Relaxed structures from a DFT study of a Si dangling bond (backed by three Si, a centre of the Pb family) near the interface of SiO2 on Si(001) under 1.5% biaxial tension

They can include metastable forms and reference structures, such as a clean host or a free molecule. Learned potentials proposed many of the starting structures, and made any amorphous part.

A periodic cell (H5O69Si133, net moment 1 μB), relaxed in HSE06:
207
Lattice="11.0519 0 0 0 11.0519 0 0.5807 0.1501 29.684" pbc="T T T"
O 2.864 8.31 0.189
O 8.447 2.744 0.291
Si 1.704 7.208 0.629
Si 1.324 1.274 0.724
Si 4.47 4.186 0.659
Si 9.309 9.249 0.742
Si 3.987 9.442 0.652
Si 7.358 1.6 0.785
Si 7.599 7.502 0.79
Si 9.568 3.815 0.871
Si 2.886 5.509 1.864
Si 5.679 8.33 1.934
Si 2.866 0.009 1.986
Si 8.453 5.598 1.977
Si 0.103 8.326 1.967
Si 5.761 2.814 2.055
Si 8.43 11.011 2.076
Si 0.061 2.639 2.163
Si 4.295 1.399 3.308
Si 1.521 4.14 3.295
Si 4.306 6.873 3.256
Si 1.477 9.696 3.346
Si 7.085 4.226 3.386
Si 9.871 6.887 3.358
Si 6.959 9.711 3.38
Si 9.784 1.28 3.492
Si 2.905 8.272 4.611
Si 8.412 8.288 4.649
Si 5.628 0.038 4.721
Si 2.906 2.775 4.654
Si 8.426 2.775 4.716
Si 0.177 5.508 4.695
Si 5.649 5.55 4.696
Si 0.145 11.007 4.783
Si 1.53 1.393 6.034
Si 9.835 4.133 6.038
Si 4.276 4.153 6.023
Si 1.551 6.906 6.013
Si 7.043 6.926 6.027
Si 4.251 9.663 6.008
Si 7.028 1.411 6.051
Si 9.779 9.635 6.057
Si 8.432 5.521 7.35
Si 0.147 2.755 7.389
Si 5.653 2.786 7.377
Si 2.91 5.533 7.379
Si 5.651 8.307 7.364
Si 11.19 8.261 7.359
Si 2.89 11.047 7.362
Si 8.414 11.059 7.379
Si 4.27 1.391 8.687
Si 9.802 1.378 8.735
Si 1.531 4.138 8.718
Si 7.054 4.155 8.712
Si 4.288 6.921 8.729
Si 9.816 6.883 8.699
Si 1.501 9.664 8.699
Si 7.019 9.691 8.719
Si 11.192 5.505 10.046
Si 8.416 8.271 10.008
Si 5.631 11.093 10.045
Si 2.92 2.76 10.054
Si 8.416 2.772 10.075
Si 5.685 5.534 10.059
Si 2.884 8.307 10.059
Si 11.189 11.034 10.06
Si 1.545 1.366 11.385
Si 6.987 1.416 11.412
Si 4.315 4.143 11.398
Si 9.818 4.149 11.414
Si 1.523 6.875 11.384
Si 7.065 6.915 11.403
Si 9.779 9.631 11.357
Si 4.249 9.731 11.392
Si 8.351 11.003 12.647
Si 11.227 2.745 12.697
Si 2.953 5.526 12.725
Si 11.132 8.21 12.69
Si 5.654 8.344 12.662
Si 5.651 2.813 12.835
Si 8.443 5.535 12.777
Si 2.892 11.083 12.81
Si 9.755 1.33 13.887
Si 1.582 4.118 14.043
Si 4.334 6.988 14.026
Si 1.453 9.576 13.981
Si 6.989 9.671 14.067
Si 4.266 1.437 14.22
Si 7.07 4.219 14.183
Si 9.806 6.891 14.168
Si 11.033 10.909 15.207
Si 8.518 2.708 15.33
Si 11.272 5.457 15.4
Si 2.853 8.278 15.353
Si 8.359 8.314 15.449
Si 5.822 5.84 15.47
Si 5.673 11.069 15.486
Si 3.077 3.03 15.57
O 1.045 0.859 15.95
Si 10.274 3.682 16.57
Si 7.391 1.168 16.711
Si 4.252 4.705 16.675
Si 1.804 6.639 16.709
Si 4.122 9.728 16.652
Si 9.506 9.9 16.687
Si 0.828 2.031 17.043
O 2.341 2.631 17.03
Si 6.998 7.232 17.047
O 3.035 5.68 17.232
O 8.466 11.073 17.213
O 5.087 4.058 17.918
H 9.859 4.073 17.933
O 6.865 2.064 17.973
O 1.023 7.279 17.989
O 10.12 9.105 17.985
Si 5.479 8.671 18.181
O 11.381 1.283 18.384
Si 6.402 3.465 18.64
O 7.633 4.536 18.659
O 9.65 6.56 18.732
Si 10.728 7.787 18.719
Si 8.081 6.099 18.907
O 6.106 9.947 19.02
O 4.889 7.647 19.327
Si 11.123 1.242 19.971
O 5.936 3.147 20.139
O 11.158 8.267 20.203
O 9.53 1.179 20.319
O 0.745 2.581 20.545
O 7.824 6.354 20.503
Si 5.8 10.531 20.506
O 0.712 10.906 20.536
O 4.837 0.773 20.553
O 3.354 2.905 20.788
Si 4.692 7.79 20.934
Si 4.84 2.333 20.995
O 1.754 4.98 21.139
O 7.214 10.998 21.109
Si 11.098 9.566 21.167
O 3.17 7.342 21.258
O 5.05 9.332 21.32
Si 8.759 0.241 21.407
Si 1.903 3.357 21.355
O 9.534 9.876 21.46
O 5.664 6.824 21.783
Si 7.136 6.186 21.966
Si 2.44 6.133 22.052
O 7.057 4.631 22.44
O 5.342 2.539 22.52
O 0.803 9.24 22.548
O 8.855 0.983 22.826
O 1.669 2.905 22.882
O 3.58 5.333 22.874
O 1.393 6.756 23.109
O 7.899 7.019 23.129
Si 6.302 3.528 23.371
H 2.095 3.376 23.602
Si 0.711 8.101 23.688
O 10.232 7.777 24.016
O 7.315 2.584 24.209
Si 8.221 1.24 24.276
O 5.392 4.349 24.429
Si 4.019 5.185 24.407
Si 8.771 7.314 24.462
O 7.351 10.972 24.704
O 1.431 8.616 25.026
O 2.798 4.335 25.068
O 4.211 6.645 25.056
O 9.474 1.517 25.263
O 8.892 5.926 25.305
O 8.147 8.52 25.372
O 5.625 8.902 25.471
H 2.899 10.629 25.482
Si 7.047 9.686 25.662
O 0.82 2.749 25.895
Si 4.703 7.736 26.147
Si 2.239 9.487 26.125
Si 2.097 3.634 26.347
Si 10.375 2.279 26.363
O 9.584 3.665 26.722
Si 9.158 5.24 26.749
O 3.389 8.488 26.742
O 3.229 2.705 27.027
O 5.461 4.171 27.148
O 5.553 6.87 27.242
O 1.204 10.072 27.238
O 7.026 10.334 27.157
O 1.665 4.82 27.34
O 10.613 1.166 27.534
O 5.445 1.459 27.489
O 10.372 6.077 27.457
O 7.769 5.382 27.566
Si 4.677 2.865 27.725
Si 6.179 5.479 27.812
Si 6.25 0.239 28.212
Si 11.281 10.902 28.238
Si 0.619 5.58 28.3
O 10.167 9.886 28.856
O 1.442 6.778 29.013
H 7.895 7.399 29.042
O 5.209 10.351 29.028
O 7.329 0.954 29.177
O 4.487 3.193 29.301
H 2.48 2.346 29.428
O 11.109 4.504 29.354
O 5.903 5.403 29.414
O 1.043 0.327 29.545

A periodic cell (H5O69Si133, charge -1), relaxed in HSE06:
207
Lattice="11.0519 0 0 0 11.0519 0 0.5807 0.1501 29.684" pbc="T T T"
O 2.865 8.306 0.187
O 8.448 2.74 0.29
Si 1.706 7.204 0.631
Si 1.327 1.271 0.724
Si 4.473 4.184 0.658
Si 9.314 9.249 0.744
Si 3.989 9.439 0.654
Si 7.358 1.597 0.787
Si 7.603 7.5 0.793
Si 9.568 3.812 0.873
Si 2.888 5.505 1.867
Si 5.681 8.327 1.938
Si 8.456 5.595 1.982
Si 0.106 8.323 1.97
Si 2.867 11.056 1.989
Si 5.762 2.812 2.057
Si 8.431 11.008 2.08
Si 0.061 2.635 2.164
Si 4.296 1.395 3.313
Si 1.523 4.135 3.299
Si 4.309 6.87 3.261
Si 7.087 4.222 3.391
Si 9.874 6.883 3.364
Si 1.48 9.692 3.352
Si 6.961 9.708 3.385
Si 9.786 1.277 3.497
Si 2.909 8.268 4.619
Si 5.629 0.035 4.729
Si 2.908 2.771 4.66
Si 8.428 2.771 4.723
Si 0.18 5.504 4.702
Si 5.652 5.546 4.703
Si 8.415 8.285 4.657
Si 0.147 11.004 4.789
Si 1.531 1.389 6.042
Si 4.279 4.149 6.031
Si 9.837 4.13 6.047
Si 1.554 6.902 6.022
Si 7.046 6.921 6.036
Si 4.254 9.659 6.018
Si 7.03 1.406 6.06
Si 9.782 9.631 6.066
Si 0.15 2.751 7.401
Si 5.656 2.781 7.387
Si 2.914 5.528 7.39
Si 8.434 5.517 7.361
Si 5.655 8.302 7.376
Si 11.193 8.258 7.369
Si 2.89 11.043 7.373
Si 8.416 11.054 7.39
Si 4.272 1.386 8.699
Si 9.806 1.373 8.747
Si 1.536 4.133 8.731
Si 7.056 4.15 8.725
Si 4.293 6.915 8.743
Si 9.82 6.879 8.711
Si 1.504 9.659 8.713
Si 7.024 9.685 8.733
Si 8.424 8.266 10.024
Si 2.925 2.756 10.07
Si 8.417 2.764 10.088
Si 5.689 5.528 10.075
Si 11.197 5.503 10.059
Si 2.89 8.304 10.075
Si 11.192 11.029 10.076
Si 5.63 11.085 10.057
Si 1.553 1.357 11.402
Si 6.982 1.41 11.424
Si 4.317 4.139 11.419
Si 9.822 4.144 11.423
Si 1.527 6.874 11.4
Si 7.067 6.914 11.418
Si 9.783 9.629 11.379
Si 4.254 9.725 11.415
Si 11.228 2.738 12.706
Si 2.963 5.534 12.744
Si 11.151 8.219 12.713
Si 5.662 8.336 12.688
Si 8.331 10.988 12.661
Si 8.45 5.53 12.785
Si 2.897 11.076 12.839
Si 5.645 2.795 12.856
Si 9.747 1.315 13.88
Si 1.59 4.112 14.046
Si 1.494 9.548 14.03
Si 4.327 7.001 14.062
Si 6.971 9.678 14.11
Si 7.075 4.208 14.185
Si 9.818 6.889 14.17
Si 4.29 1.4 14.262
Si 11.041 10.905 15.197
Si 8.515 2.691 15.332
Si 11.294 5.47 15.398
Si 8.363 8.304 15.449
Si 2.959 8.354 15.444
Si 5.836 5.836 15.467
Si 3.082 3.015 15.573
Si 5.605 10.982 15.581
O 1.004 0.927 15.901
Si 10.262 3.705 16.562
Si 7.362 1.142 16.698
Si 4.257 4.701 16.664
Si 1.841 6.674 16.69
Si 9.511 9.901 16.679
Si 3.865 9.98 16.896
Si 0.812 2.06 17.032
O 2.325 2.656 17.032
Si 6.966 7.263 17.044
O 3.043 5.676 17.221
O 8.472 11.074 17.202
O 5.083 4.049 17.914
H 9.833 4.105 17.917
O 6.88 2.065 17.969
O 1.026 7.267 17.982
O 10.132 9.114 17.983
Si 5.397 8.73 18.096
O 11.368 1.286 18.365
Si 6.407 3.465 18.625
O 7.625 4.549 18.652
O 9.645 6.569 18.716
Si 10.734 7.785 18.7
Si 8.068 6.119 18.879
O 6.136 9.933 18.996
O 4.881 7.665 19.279
Si 11.122 1.238 19.948
O 5.944 3.15 20.131
O 11.158 8.257 20.194
O 9.53 1.181 20.313
O 4.846 0.769 20.536
O 0.747 2.573 20.535
O 7.838 6.357 20.493
Si 5.806 10.521 20.463
O 0.708 10.905 20.522
O 3.361 2.9 20.783
Si 4.695 7.796 20.877
Si 4.849 2.325 20.973
O 1.76 4.974 21.126
Si 11.096 9.562 21.143
O 7.211 10.998 21.101
O 3.175 7.34 21.234
Si 1.907 3.35 21.337
O 5.052 9.332 21.295
Si 8.755 0.235 21.387
O 9.533 9.871 21.447
O 5.658 6.825 21.745
Si 7.129 6.193 21.937
Si 2.447 6.135 22.025
O 7.051 4.64 22.432
O 5.345 2.535 22.505
O 0.796 9.243 22.535
O 8.856 0.97 22.817
O 1.668 2.908 22.87
O 3.58 5.337 22.863
O 1.398 6.755 23.087
O 7.883 7.021 23.121
Si 6.3 3.529 23.349
H 2.103 3.384 23.581
Si 0.708 8.097 23.663
O 10.231 7.766 24.002
O 7.319 2.589 24.193
Si 8.22 1.242 24.259
O 5.389 4.341 24.419
Si 4.021 5.185 24.391
Si 8.764 7.314 24.443
O 7.349 10.98 24.706
O 4.219 6.642 25.048
O 1.424 8.607 25.011
O 2.8 4.342 25.064
O 9.473 1.521 25.252
O 8.888 5.931 25.3
O 8.149 8.524 25.36
O 5.626 8.904 25.473
H 2.891 10.622 25.468
Si 7.049 9.689 25.655
O 0.822 2.749 25.891
Si 4.703 7.734 26.139
Si 2.231 9.478 26.108
Si 2.1 3.636 26.339
Si 10.374 2.279 26.351
O 9.586 3.667 26.713
Si 9.158 5.243 26.739
O 3.384 8.483 26.729
O 3.231 2.706 27.021
O 5.467 4.168 27.144
O 5.55 6.869 27.239
O 1.198 10.066 27.225
O 7.029 10.331 27.155
O 1.665 4.817 27.339
O 10.612 1.163 27.521
O 5.445 1.456 27.489
O 10.373 6.075 27.452
O 7.771 5.383 27.561
Si 4.68 2.864 27.721
Si 6.181 5.478 27.808
Si 6.252 0.235 28.211
Si 11.283 10.901 28.228
Si 0.618 5.577 28.299
O 10.171 9.888 28.857
O 1.443 6.773 29.014
H 7.9 7.397 29.046
O 5.212 10.346 29.027
O 7.33 0.952 29.176
O 4.489 3.194 29.296
H 2.488 2.349 29.438
O 11.105 4.501 29.35
O 5.905 5.402 29.409
O 1.054 0.331 29.528

A periodic cell (H11O138Si266, charge +1), relaxed in HSE06:
415
Lattice="11.0519 11.0519 0 -11.0519 11.0519 0 0.5807 0.1501 29.684" pbc="T T T"
O -8.19 8.312 0.189
O 2.861 8.311 0.19
O -2.601 2.741 0.293
O -2.602 13.793 0.293
Si 1.702 7.209 0.628
Si 1.703 18.262 0.628
Si -1.745 9.248 0.741
Si -7.065 9.442 0.651
Si 3.986 9.441 0.652
Si -9.731 12.325 0.72
Si 1.323 12.323 0.721
Si -6.582 15.236 0.658
Si 4.471 15.236 0.658
Si -1.745 20.3 0.741
Si -3.456 7.497 0.79
Si -3.691 12.649 0.785
Si 7.361 12.649 0.785
Si -3.456 18.549 0.79
Si -1.482 3.814 0.871
Si -1.482 14.866 0.871
Si 2.886 5.51 1.864
Si -5.374 8.328 1.935
Si 5.678 8.328 1.936
Si 2.886 16.562 1.864
Si -2.601 5.595 1.979
Si 0.099 8.328 1.968
Si -8.186 11.062 1.985
Si 2.867 11.062 1.986
Si -2.601 16.647 1.98
Si 0.099 19.38 1.968
Si -2.619 11.009 2.079
Si 8.434 11.009 2.079
Si -5.292 13.861 2.054
Si 5.761 13.861 2.054
Si 0.068 2.642 2.163
Si 0.068 13.693 2.163
Si 1.523 4.142 3.294
Si -6.747 6.873 3.255
Si 4.305 6.872 3.254
Si -9.576 9.699 3.342
Si 1.476 9.699 3.342
Si -6.758 12.45 3.305
Si 4.295 12.45 3.306
Si 1.522 15.194 3.294
Si -3.971 4.224 3.384
Si -1.182 6.885 3.356
Si -4.094 9.711 3.378
Si 6.959 9.711 3.378
Si -3.971 15.276 3.384
Si -1.182 17.937 3.356
Si -1.263 12.334 3.488
Si 9.79 12.334 3.489
Si -8.148 8.274 4.611
Si -2.64 8.288 4.649
Si 2.904 8.273 4.61
Si -2.639 19.34 4.649
Si -2.625 2.775 4.713
Si 0.177 5.507 4.695
Si -5.403 5.551 4.695
Si -5.426 11.09 4.721
Si 5.628 11.09 4.721
Si -8.146 13.826 4.654
Si -2.626 13.826 4.714
Si 2.906 13.827 4.654
Si -5.404 16.602 4.696
Si 0.177 16.56 4.695
Si 0.145 11.008 4.782
Si 0.147 22.06 4.782
Si -1.217 4.133 6.036
Si -4.01 6.926 6.025
Si 1.55 6.906 6.01
Si -6.802 9.664 6.007
Si 4.25 9.664 6.004
Si -9.521 12.444 6.033
Si 1.528 12.446 6.031
Si -4.025 12.461 6.048
Si 7.028 12.462 6.047
Si -6.775 15.204 6.02
Si -1.218 15.185 6.035
Si 4.277 15.207 6.02
Si -4.009 17.977 6.024
Si 1.551 17.959 6.011
Si -1.273 9.636 6.055
Si -1.271 20.687 6.055
Si -2.62 5.522 7.348
Si -2.62 16.573 7.35
Si 0.148 2.754 7.389
Si 2.909 5.532 7.378
Si -5.402 8.308 7.364
Si 0.137 8.26 7.357
Si 5.65 8.307 7.361
Si -8.162 11.049 7.366
Si 2.888 11.048 7.361
Si -2.64 11.058 7.379
Si 8.415 11.059 7.377
Si -5.398 13.836 7.376
Si 0.147 13.808 7.389
Si 5.655 13.839 7.374
Si 2.911 16.587 7.38
Si 0.139 19.314 7.359
Si 1.531 4.138 8.717
Si -1.236 6.884 8.697
Si 4.289 6.919 8.724
Si -4.034 9.69 8.718
Si 1.498 9.665 8.693
Si 7.021 9.69 8.713
Si -6.779 12.444 8.69
Si -1.252 12.431 8.731
Si 4.269 12.447 8.681
Si 9.803 12.43 8.733
Si -3.997 15.204 8.709
Si 1.53 15.193 8.715
Si 7.053 15.208 8.708
Si -1.234 17.934 8.697
Si 4.289 17.974 8.729
Si 1.501 20.715 8.699
Si 0.138 5.503 10.044
Si -2.638 8.269 10.009
Si 8.418 8.272 10.006
Si -5.42 11.093 10.05
Si 5.633 11.097 10.036
Si 0.142 16.559 10.049
Si 2.881 8.305 10.052
Si 0.132 11.032 10.056
Si -8.133 13.814 10.059
Si -2.637 13.823 10.079
Si 2.922 13.817 10.052
Si 8.417 13.827 10.073
Si -5.367 16.584 10.055
Si 5.688 16.587 10.059
Si 2.886 19.36 10.063
Si 0.139 22.088 10.06
Si -1.235 4.15 11.414
Si -3.986 6.914 11.404
Si 1.52 6.878 11.379
Si 7.071 6.906 11.393
Si -1.281 9.635 11.356
Si 9.784 9.625 11.356
Si -6.802 9.731 11.394
Si 4.247 9.734 11.372
Si -9.505 12.416 11.387
Si 1.538 12.426 11.37
Si -4.064 12.468 11.417
Si 6.983 12.474 11.404
Si -6.731 15.196 11.402
Si -1.233 15.201 11.412
Si 4.312 15.201 11.398
Si 1.526 17.928 11.387
Si 5.652 8.346 12.641
Si 8.359 11.019 12.634
Si 0.174 2.744 12.695
Si 2.938 5.52 12.726
Si 0.07 8.205 12.683
Si -5.398 8.341 12.665
Si -2.703 11.003 12.66
Si 0.175 13.797 12.698
Si 2.956 16.582 12.737
Si 0.088 19.265 12.697
Si -2.609 5.532 12.78
Si -8.159 11.082 12.813
Si 2.891 11.088 12.784
Si -5.403 13.862 12.844
Si 5.654 13.872 12.835
Si -2.606 16.585 12.779
Si 1.435 9.605 13.945
Si -1.291 12.383 13.892
Si 9.758 12.382 13.89
Si 4.357 6.974 14.008
Si 7.013 9.647 14.033
Si 1.583 15.166 14.044
Si 4.334 18.044 14.037
Si 1.462 20.628 13.991
Si 1.579 4.108 14.051
Si -4.067 9.668 14.074
Si -1.249 6.893 14.172
Si -6.786 12.483 14.227
Si 4.239 12.501 14.197
Si -3.972 15.26 14.181
Si 7.068 15.273 14.189
Si -1.233 17.934 14.165
Si -0.017 10.914 15.221
Si 11.044 10.919 15.21
Si 2.782 8.246 15.313
Si -2.525 13.753 15.342
Si 8.526 13.765 15.332
Si 0.212 5.448 15.402
Si 8.382 8.321 15.444
Si 5.712 11.113 15.439
Si 0.227 16.501 15.412
Si 2.861 19.333 15.368
Si -5.227 5.843 15.48
Si 5.826 5.829 15.47
Si -2.693 8.313 15.456
Si -5.377 11.061 15.495
Si 3.074 3.024 15.579
Si 3.075 14.087 15.581
O 1.046 0.898 15.926
O 1.069 11.894 15.962
Si 4.352 9.495 16.422
Si -0.781 3.684 16.589
Si -0.769 14.724 16.581
Si 4.252 4.702 16.683
Si 1.784 6.611 16.728
Si -6.953 9.752 16.697
Si -1.547 9.897 16.697
Si 9.523 9.908 16.696
Si -3.662 12.216 16.714
Si 7.419 12.232 16.727
Si 4.258 15.761 16.687
Si 1.807 17.691 16.714
O 2.34 2.646 17.047
Si 7.027 7.216 17.026
O 2.354 13.672 17.042
Si 0.829 2.04 17.052
Si -4.047 7.228 17.056
Si 0.839 13.073 17.054
O 3.043 5.691 17.239
O -2.582 11.074 17.219
O 8.466 11.067 17.227
O 3.035 16.729 17.24
H -7.857 10.681 17.43
H -1.202 4.08 17.947
O -5.961 15.119 17.925
H -1.182 15.112 17.947
O 5.085 15.103 17.928
O 1.025 7.285 17.997
O -0.927 9.105 17.993
O -4.188 13.119 17.972
O 6.86 13.112 17.978
O 1.022 18.331 17.993
O -0.933 20.153 17.991
Si 5.519 8.639 18.215
Si -5.563 8.658 18.183
O 0.328 1.265 18.376
O 0.343 12.32 18.391
Si -4.65 14.515 18.647
O -3.419 4.533 18.663
O -1.398 6.558 18.74
Si -0.326 7.789 18.734
Si 6.401 14.517 18.653
O -3.419 15.592 18.656
O -1.404 17.613 18.732
Si -0.32 18.838 18.728
Si -2.969 6.096 18.917
Si -2.962 17.142 18.927
O -4.953 9.948 19.015
O 6.042 9.973 19.002
O -6.15 7.636 19.331
O 4.901 7.631 19.336
Si 0.075 1.236 19.967
Si 0.078 12.291 19.98
O -5.111 14.202 20.143
O 5.939 14.188 20.147
O 0.113 8.27 20.212
O 0.101 19.316 20.212
O -1.516 12.227 20.321
O 9.533 12.23 20.314
O 0.755 2.578 20.527
O -3.228 6.349 20.51
Si -5.249 10.529 20.506
Si 5.785 10.54 20.515
O -10.338 10.901 20.534
O 0.722 10.906 20.547
O 0.748 13.636 20.542
O -3.233 17.409 20.511
O -6.208 11.826 20.552
O 4.823 11.828 20.573
O -7.692 13.958 20.787
O 3.353 13.966 20.793
Si -6.355 7.786 20.938
Si 4.691 7.78 20.953
Si -6.208 13.384 21.001
Si 4.834 13.393 21.012
O 1.756 4.978 21.134
O -3.83 10.991 21.1
O 7.219 10.984 21.073
O 1.749 16.037 21.142
Si 0.053 9.568 21.182
Si 0.047 20.618 21.176
O 3.169 7.336 21.253
O -5.999 9.33 21.318
O 5.05 9.327 21.316
O 3.173 18.392 21.255
Si 1.906 3.354 21.351
Si -2.29 11.293 21.411
Si 8.757 11.295 21.402
Si 1.9 14.416 21.361
O -1.51 9.878 21.472
O 9.534 9.879 21.465
O -5.385 6.821 21.789
O 5.667 6.821 21.794
Si -3.914 6.184 21.976
Si -3.912 17.234 21.983
Si 2.436 6.127 22.056
Si 2.441 17.187 22.056
O -3.995 4.628 22.447
O -3.991 15.68 22.445
O -5.705 13.59 22.523
O 5.341 13.593 22.532
O 0.814 9.239 22.558
O 0.804 20.295 22.555
O -2.203 12.042 22.826
O 8.826 12.043 22.815
O 1.663 2.901 22.874
O 3.582 5.335 22.873
O 1.663 13.958 22.884
O 3.581 16.385 22.874
O 1.393 6.755 23.109
O -3.148 7.02 23.132
O 1.397 17.813 23.113
O -3.148 18.074 23.134
Si -4.749 14.577 23.38
Si 6.301 14.583 23.384
H 2.084 3.368 23.6
H 2.082 14.428 23.609
Si 0.714 8.099 23.698
Si 0.714 19.156 23.697
O -0.818 7.778 24.018
O -0.817 18.829 24.019
O -3.737 13.636 24.218
O 7.31 13.637 24.223
Si -2.831 12.291 24.282
Si 8.216 12.293 24.28
Si 4.016 5.186 24.41
O -5.66 15.405 24.429
O 5.39 15.408 24.435
Si 4.014 16.24 24.411
Si -2.279 7.314 24.468
Si -2.277 18.367 24.472
O -3.699 10.969 24.704
O 7.351 10.969 24.704
O 1.435 8.608 25.036
O 1.432 19.672 25.034
O 2.794 4.334 25.063
O 4.208 6.646 25.056
O 2.793 15.386 25.065
O 4.204 17.699 25.059
O -2.159 5.923 25.305
O -1.574 12.565 25.264
O 9.48 12.566 25.252
O -2.16 16.975 25.307
O -2.902 8.52 25.375
O 8.15 8.521 25.377
O -5.425 8.899 25.473
O 5.627 8.898 25.47
H -8.152 10.633 25.491
H 2.898 10.627 25.485
Si -4.005 9.684 25.664
Si 7.047 9.685 25.665
O 0.82 2.747 25.893
O 0.82 13.798 25.895
Si 4.705 7.735 26.15
Si -8.81 9.49 26.134
Si 2.242 9.486 26.133
Si -6.349 7.736 26.151
Si 2.097 3.632 26.346
Si 2.097 14.684 26.347
Si -0.677 2.276 26.359
Si -0.676 13.328 26.365
O -1.47 3.661 26.719
Si -1.894 5.237 26.749
O -7.66 8.49 26.749
O 3.394 8.488 26.749
O -1.467 14.714 26.724
Si -1.893 16.289 26.751
O -7.821 13.756 27.023
O 3.23 13.755 27.024
O -5.589 15.222 27.148
O -5.499 6.867 27.243
O 5.556 6.868 27.242
O 1.207 10.07 27.246
O -4.025 10.334 27.159
O 7.026 10.334 27.159
O 5.463 15.22 27.15
O 1.208 21.125 27.249
O 1.667 4.818 27.34
O 1.666 15.869 27.342
O -0.443 1.162 27.53
O -0.678 6.074 27.454
O -0.437 12.216 27.536
O -5.606 12.512 27.492
O 5.445 12.51 27.493
O -0.678 17.128 27.455
O -3.281 5.379 27.567
O -3.28 16.431 27.568
Si -6.375 13.917 27.725
Si 4.676 13.916 27.727
Si -4.871 16.528 27.814
Si 6.181 16.528 27.814
Si 0.227 10.899 28.241
Si 11.276 10.901 28.24
Si -4.801 11.291 28.213
Si 6.25 11.29 28.214
Si 0.62 5.58 28.299
Si 0.621 16.632 28.3
O -0.888 9.882 28.855
O 10.162 9.882 28.855
O 1.444 6.777 29.011
H -3.163 7.392 29.043
O 5.209 10.349 29.029
O -5.843 10.351 29.028
O 1.445 17.83 29.012
H -3.163 18.444 29.044
O -3.722 12.005 29.178
O 7.33 12.004 29.179
O -6.572 14.248 29.3
O 4.479 14.247 29.301
H 2.476 2.337 29.416
O 0.057 4.506 29.354
H 2.476 13.387 29.415
O 0.056 15.559 29.355
O -5.147 16.453 29.415
O 5.905 16.453 29.416
O -10.026 11.381 29.556
O 1.033 11.373 29.557
